Relaxed crystal structures

Zr2I3Br (Pmn21), relaxed in r2SCAN+rVV10:
{"group": "Pmn2_1", "cell": {"a": 3.693, "b": 6.726, "c": 14.88}, "sites": [["Zr", "2a", 0, 0.0303, 0], ["Zr", "2a", 0, 0.588, 0.4936], ["I", "2a", 0, 0.3048, 0.8482], ["I", "2a", 0, 0.6441, 0.1087], ["I", "2a", 0, 0.8575, 0.6454], ["Br", "2a", 0, 0.198, 0.399]]}

ZrIrAs (F-43m), relaxed in r2SCAN+rVV10:
{"group": "F-43m", "cell": {"a": 6.106}, "sites": [["Zr", "4a", 0, 0, 0], ["As", "4b", 0.5, 0.5, 0.5], ["Ir", "4c", 0.25, 0.25, 0.25]]}

Zr2Ir2SbAs (P-4m2), relaxed in r2SCAN+rVV10:
{"group": "P-4m2", "cell": {"a": 4.393, "c": 6.217}, "sites": [["Zr", "1a", 0, 0, 0], ["As", "1b", 0.5, 0.5, 0], ["Zr", "1c", 0.5, 0.5, 0.5], ["Sb", "1d", 0, 0, 0.5], ["Ir", "2g", 0, 0.5, 0.2449]]}

Zr2OsPtSb2 (P-4m2), relaxed in r2SCAN+rVV10:
{"group": "P-4m2", "cell": {"a": 4.478, "c": 6.353}, "sites": [["Os", "1a", 0, 0, 0], ["Pt", "1c", 0.5, 0.5, 0.5], ["Zr", "2g", 0, 0.5, 0.2499], ["Sb", "2g", 0, 0.5, 0.7598]]}

NaZr2Pt3Sb3 (Imm2), relaxed in r2SCAN+rVV10:
{"group": "Imm2", "cell": {"a": 4.526, "b": 13.543, "c": 6.351}, "sites": [["Na", "2a", 0, 0, 0], ["Zr", "4d", 0, 0.3325, 0.0019], ["Sb", "2a", 0, 0, 0.4964], ["Sb", "4d", 0, 0.3413, 0.5043], ["Pt", "2b", 0, 0.5, 0.2241], ["Pt", "4d", 0, 0.1753, 0.2651]]}

Zr2Pt3AgSb3 (Imm2), relaxed in r2SCAN+rVV10:
{"group": "Imm2", "cell": {"a": 4.509, "b": 13.54, "c": 6.332}, "sites": [["Ag", "2a", 0, 0, 0], ["Zr", "4d", 0, 0.3324, -0.0038], ["Sb", "2a", 0, 0, 0.4909], ["Sb", "4d", 0, 0.3423, 0.4978], ["Pt", "2b", 0, 0.5, 0.2205], ["Pt", "4d", 0, 0.1751, 0.2589]]}

LiZr2Pt3As3 (Imm2), relaxed in r2SCAN+rVV10:
{"group": "Imm2", "cell": {"a": 4.33, "b": 12.912, "c": 6.074}, "sites": [["Li", "2a", 0, 0, 0], ["Zr", "4d", 0, 0.3335, 0.0016], ["As", "2a", 0, 0, 0.5056], ["As", "4d", 0, 0.3417, 0.5034], ["Pt", "2b", 0, 0.5, 0.2442], ["Pt", "4d", 0, 0.1692, 0.2568]]}

ZrIrAs (Pnma), relaxed in r2SCAN+rVV10:
{"group": "Pnma", "cell": {"a": 6.63, "b": 3.951, "c": 7.551}, "sites": [["Zr", "4c", 0.0262, 0.25, 0.6822], ["Ir", "4c", 0.1412, 0.25, 0.0643], ["As", "4c", 0.7569, 0.25, 0.1209]]}
